Relaxed point defects in AlPtNi4Co4 (Cmmm)

Each is one defect in a periodic cell, named by the atoms that it adds and removes. Nearby atoms may have rearranged, and its site needn't be the most stable one. Unless it was free, the lattice is the bulk crystal's, which may come from another functional.

One Co vacancy (Al9Co35Ni36Pt9, net moment 88.3 μB), relaxed in r2SCAN:
89
Lattice="-5.3614 -8.9534 0 0 -17.9069 0 0 0 10.6668" pbc="T T T"
Co -3.608 -21.563 0
Ni -1.798 -19.847 0
Al -3.567 -17.884 0
Al 0 -17.882 0
Ni -1.765 -15.935 0
Co -3.565 -14.295 0
Co -1.754 -12.61 0
Ni -3.564 -10.894 0
Ni 0 -10.894 0
Al -1.794 -8.931 0
Ni -3.596 -6.982 0
Ni 0 -7.011 0
Co -1.796 -5.342 0
Co 0 -3.628 0
Co -3.567 -23.237 1.779
Ni -3.577 -19.843 1.766
Pt -1.784 -17.897 1.771
Ni -3.576 -15.974 1.78
Ni 0 -15.937 1.754
Co -1.795 -14.283 1.779
Co -3.575 -12.574 1.771
Co 0 -12.611 1.755
Ni -1.784 -10.89 1.766
Pt 0 -8.955 1.772
Pt -3.577 -8.944 1.771
Ni -1.785 -7.021 1.78
Co 0 -5.327 1.777
Co -1.787 -3.621 1.771
Ni 0 -1.926 1.77
Ni -1.786 -19.84 3.55
Al 0 -17.884 3.546
Co 0 -14.287 3.538
Ni -3.576 -10.886 3.55
Ni 0 -10.902 3.54
Co 0 -3.621 3.545
Co -3.572 -21.525 3.555
Al -3.573 -17.91 3.552
Ni -1.787 -15.97 3.556
Co -3.569 -14.287 3.551
Co -1.789 -12.572 3.555
Al -1.788 -8.957 3.552
Ni -3.574 -7.017 3.556
Ni 0 -7.015 3.556
Co -1.792 -5.333 3.551
Co -3.578 -23.235 5.333
Ni -3.577 -19.84 5.333
Pt -1.783 -17.909 5.333
Ni -3.574 -15.972 5.333
Ni 0 -15.968 5.333
Co -1.784 -14.282 5.333
Co -3.568 -12.577 5.333
Co 0 -12.584 5.333
Ni -1.785 -10.887 5.333
Pt -3.578 -8.956 5.333
Pt 0 -8.957 5.333
Ni -1.787 -7.018 5.333
Co 0 -5.323 5.333
Co -1.793 -3.623 5.333
Ni 0 -1.936 5.333
Co -3.572 -21.525 7.111
Ni -1.786 -19.84 7.117
Al -3.573 -17.91 7.115
Al 0 -17.884 7.121
Ni -1.787 -15.97 7.111
Co -3.569 -14.287 7.115
Co 0 -14.287 7.129
Co -1.789 -12.572 7.111
Ni -3.576 -10.886 7.117
Ni 0 -10.902 7.127
Al -1.788 -8.957 7.115
Ni -3.574 -7.017 7.111
Ni 0 -7.015 7.111
Co -1.792 -5.333 7.115
Co 0 -3.621 7.122
Co -3.567 -23.237 8.888
Ni -3.577 -19.843 8.901
Pt -1.784 -17.897 8.896
Ni -3.576 -15.974 8.887
Ni 0 -15.937 8.913
Co -1.795 -14.283 8.888
Co -3.575 -12.574 8.896
Co 0 -12.611 8.912
Ni -1.784 -10.89 8.901
Pt 0 -8.955 8.894
Pt -3.577 -8.944 8.896
Ni -1.785 -7.021 8.887
Co 0 -5.327 8.89
Co -1.787 -3.621 8.896
Ni 0 -1.926 8.897

One Ni vacancy (Al9Co36Ni35Pt9, net moment 89.4 μB), relaxed in r2SCAN:
89
Lattice="-5.3614 -8.9534 0 0 -17.9069 0 0 0 10.6668" pbc="T T T"
Co -3.597 -21.498 0
Ni -1.804 -19.845 0
Al -3.593 -17.947 0
Ni -1.789 -15.973 0
Co -3.566 -14.275 0
Co 0 -14.275 0
Co -1.764 -12.545 0
Ni -3.558 -10.891 0
Al -1.769 -8.994 0
Ni -3.573 -7.019 0
Ni 0 -7.032 0
Co -1.796 -5.321 0
Co 0 -3.613 0
Al 0 -0.007 0
Co 0 -12.546 1.749
Co -3.575 -23.23 1.771
Ni -3.569 -19.846 1.79
Pt -1.794 -17.908 1.775
Ni -3.575 -15.979 1.77
Ni 0 -15.975 1.773
Co -1.786 -14.276 1.771
Co -3.581 -12.578 1.779
Ni -1.793 -10.893 1.79
Pt -3.567 -8.955 1.775
Pt 0 -8.992 1.754
Ni -1.787 -7.026 1.77
Co 0 -5.334 1.773
Co -1.78 -3.625 1.779
Ni 0 -1.93 1.777
Al 0 -17.896 3.549
Co 0 -14.263 3.535
Ni 0 -10.889 3.545
Co -3.568 -21.528 3.558
Ni -1.774 -19.841 3.561
Al -3.577 -17.903 3.554
Ni -1.783 -15.966 3.551
Co -3.573 -14.289 3.55
Co -1.793 -12.574 3.558
Ni -3.587 -10.888 3.561
Al -1.784 -8.95 3.554
Ni -3.579 -7.013 3.551
Ni 0 -7.019 3.552
Co -1.789 -5.335 3.55
Co 0 -3.629 3.554
Co -3.576 -23.234 5.333
Ni -3.57 -19.836 5.333
Pt -1.783 -17.904 5.333
Ni -3.573 -15.974 5.333
Ni 0 -15.963 5.333
Co -1.785 -14.281 5.333
Co -3.571 -12.582 5.333
Co 0 -12.57 5.333
Ni -1.791 -10.882 5.333
Pt -3.578 -8.95 5.333
Pt 0 -8.954 5.333
Ni -1.789 -7.021 5.333
Co 0 -5.335 5.333
Co -1.79 -3.628 5.333
Ni 0 -1.937 5.333
Co -3.568 -21.528 7.109
Ni -1.774 -19.841 7.106
Al -3.577 -17.903 7.113
Al 0 -17.896 7.118
Ni -1.783 -15.966 7.116
Co -3.573 -14.289 7.117
Co 0 -14.263 7.131
Co -1.793 -12.574 7.109
Ni -3.587 -10.888 7.106
Ni 0 -10.889 7.122
Al -1.784 -8.95 7.113
Ni -3.579 -7.013 7.116
Ni 0 -7.019 7.115
Co -1.789 -5.335 7.117
Co 0 -3.629 7.113
Co -3.575 -23.23 8.895
Ni -3.569 -19.846 8.877
Pt -1.794 -17.908 8.892
Ni -3.575 -15.979 8.897
Ni 0 -15.975 8.894
Co -1.786 -14.276 8.895
Co -3.581 -12.578 8.888
Co 0 -12.546 8.918
Ni -1.793 -10.893 8.877
Pt -3.567 -8.955 8.892
Pt 0 -8.992 8.913
Ni -1.787 -7.026 8.897
Co 0 -5.334 8.894
Co -1.78 -3.625 8.888
Ni 0 -1.93 8.89

One Pt vacancy (Al9Co36Ni36Pt8, net moment 89.7 μB), relaxed in r2SCAN:
89
Lattice="-5.3614 -8.9534 0 0 -17.9069 0 0 0 10.6668" pbc="T T T"
Ni -1.773 -19.843 0.005
Al -3.574 -17.907 0.012
Ni -1.773 -15.971 0.005
Ni -3.574 -10.886 0.024
Ni -0.014 -10.89 0.005
Ni -3.574 -7.021 0.024
Ni -0.014 -7.017 0.005
Al -5.243 -8.953 0.116
Al -1.905 -8.953 0.116
Ni -5.34 -24.928 1.778
Co -3.574 -23.243 1.778
Co -5.359 -21.53 1.778
Ni -3.574 -19.819 1.778
Pt -1.74 -17.907 1.778
Ni -3.574 -15.995 1.778
Co -5.359 -14.284 1.778
Co -1.79 -14.284 1.778
Co -3.574 -12.57 1.778
Ni -5.34 -10.886 1.778
Ni -1.808 -10.886 1.778
Pt -0.047 -8.953 1.778
Ni -1.808 -7.021 1.778
Co -1.79 -3.623 1.778
Al -5.243 -8.953 3.439
Al -1.905 -8.953 3.439
Al -3.574 -17.907 3.544
Ni -3.574 -10.886 3.531
Ni -3.574 -7.021 3.531
Co -5.358 -23.232 3.557
Co -3.574 -21.514 3.557
Ni -1.773 -19.843 3.551
Ni -1.773 -15.971 3.551
Co -3.574 -14.3 3.557
Co -5.358 -12.582 3.557
Co -1.79 -12.582 3.557
Ni -0.014 -10.89 3.551
Ni -0.014 -7.017 3.551
Co -1.79 -5.325 3.557
Ni -5.354 -24.928 5.321
Co -3.574 -23.229 5.336
Ni -3.574 -19.824 5.331
Pt -1.752 -17.907 5.296
Ni -3.574 -15.99 5.331
Co -1.786 -14.288 5.337
Co -3.574 -12.585 5.336
Co -0.001 -12.573 5.337
Ni -5.354 -10.886 5.321
Ni -1.794 -10.886 5.321
Pt -3.574 -8.953 5.29
Pt -0.036 -8.953 5.296
Ni -1.794 -7.021 5.321
Co -0.001 -5.334 5.337
Co -1.786 -3.619 5.337
Co -3.574 -21.525 7.111
Ni -1.785 -19.826 7.111
Al -3.574 -17.907 7.111
Ni -1.785 -15.988 7.111
Co -3.574 -14.289 7.111
Co -0.002 -14.292 7.111
Co -1.786 -12.569 7.111
Ni -3.574 -10.873 7.111
Ni -0.002 -10.872 7.111
Al -5.351 -8.953 7.111
Al -1.798 -8.953 7.111
Ni -3.574 -7.034 7.111
Ni -0.002 -7.035 7.111
Co -1.786 -5.338 7.111
Co -0.002 -3.615 7.111
Ni -5.354 -24.928 8.902
Co -3.574 -23.229 8.886
Ni -3.574 -19.824 8.891
Pt -1.752 -17.907 8.926
Ni -3.574 -15.99 8.891
Co -1.786 -14.288 8.886
Co -3.574 -12.585 8.886
Co -0.001 -12.573 8.886
Ni -5.354 -10.886 8.902
Ni -1.794 -10.886 8.902
Pt -3.574 -8.953 8.932
Pt -0.036 -8.953 8.926
Ni -1.794 -7.021 8.902
Co -0.001 -5.334 8.886
Co -1.786 -3.619 8.886
Co -5.358 -23.232 10.665
Co -3.574 -21.514 10.666
Co -3.574 -14.3 10.666
Co -5.358 -12.582 10.665
Co -1.79 -12.582 10.665
Co -1.79 -5.325 10.665

One Al vacancy (Al8Co36Ni36Pt9, net moment 91.1 μB), relaxed in r2SCAN:
89
Lattice="-5.3614 -8.9534 0 0 -17.9069 0 0 0 10.6668" pbc="T T T"
Co -3.566 -21.518 0
Ni -1.767 -19.859 0
Al -3.56 -17.907 0
Ni -1.767 -15.955 0
Co -3.566 -14.296 0
Co 0 -14.278 0
Co -1.796 -12.565 0
Ni -3.594 -10.905 0
Ni 0 -10.882 0
Al -1.802 -8.953 0
Ni -3.594 -7.002 0
Ni 0 -7.025 0
Co -1.796 -5.342 0
Co 0 -3.629 0
Pt -1.699 -17.907 1.69
Pt -3.662 -8.953 1.69
Co -3.577 -23.223 1.78
Ni -3.56 -19.83 1.771
Ni -3.56 -15.984 1.771
Ni 0 -15.959 1.76
Co -1.784 -14.27 1.78
Co -3.577 -12.591 1.78
Co 0 -12.563 1.777
Ni -1.801 -10.877 1.771
Pt 0 -8.953 1.78
Ni -1.801 -7.03 1.771
Co 0 -5.344 1.777
Co -1.784 -3.637 1.78
Ni 0 -1.948 1.76
Ni -1.777 -19.835 3.545
Al -3.516 -17.907 3.5
Ni -1.777 -15.978 3.545
Co 0 -14.282 3.549
Ni -3.585 -10.882 3.545
Al -1.845 -8.953 3.5
Ni -3.585 -7.025 3.545
Co 0 -3.624 3.549
Al 0 0 3.539
Co -3.573 -21.519 3.559
Co -3.573 -14.295 3.559
Co -1.789 -12.566 3.559
Ni 0 -10.878 3.555
Ni 0 -7.029 3.555
Co -1.789 -5.341 3.559
Co -3.577 -23.237 5.333
Ni -3.57 -19.827 5.333
Pt -1.785 -17.907 5.333
Ni -3.57 -15.987 5.333
Ni 0 -15.975 5.333
Co -1.785 -14.284 5.333
Co -3.577 -12.577 5.333
Co 0 -12.573 5.333
Ni -1.791 -10.873 5.333
Pt -3.577 -8.953 5.333
Pt 0 -8.953 5.333
Ni -1.791 -7.033 5.333
Co 0 -5.334 5.333
Co -1.785 -3.623 5.333
Ni 0 -1.932 5.333
Co -3.573 -21.519 7.108
Ni -1.777 -19.835 7.122
Ni -1.777 -15.978 7.122
Co -3.573 -14.295 7.108
Co 0 -14.282 7.118
Co -1.789 -12.566 7.108
Ni -3.585 -10.882 7.122
Ni 0 -10.878 7.112
Ni -3.585 -7.025 7.122
Ni 0 -7.029 7.112
Co -1.789 -5.341 7.108
Co 0 -3.624 7.118
Al 0 0 7.128
Al -3.516 -17.907 7.167
Al -1.845 -8.953 7.167
Co -3.577 -23.223 8.887
Ni -3.56 -19.83 8.896
Ni -3.56 -15.984 8.896
Ni 0 -15.959 8.906
Co -1.784 -14.27 8.887
Co -3.577 -12.591 8.887
Co 0 -12.563 8.889
Ni -1.801 -10.877 8.896
Pt 0 -8.953 8.887
Ni -1.801 -7.03 8.896
Co 0 -5.344 8.889
Co -1.784 -3.637 8.887
Ni 0 -1.948 8.906
Pt -1.699 -17.907 8.977
Pt -3.662 -8.953 8.977
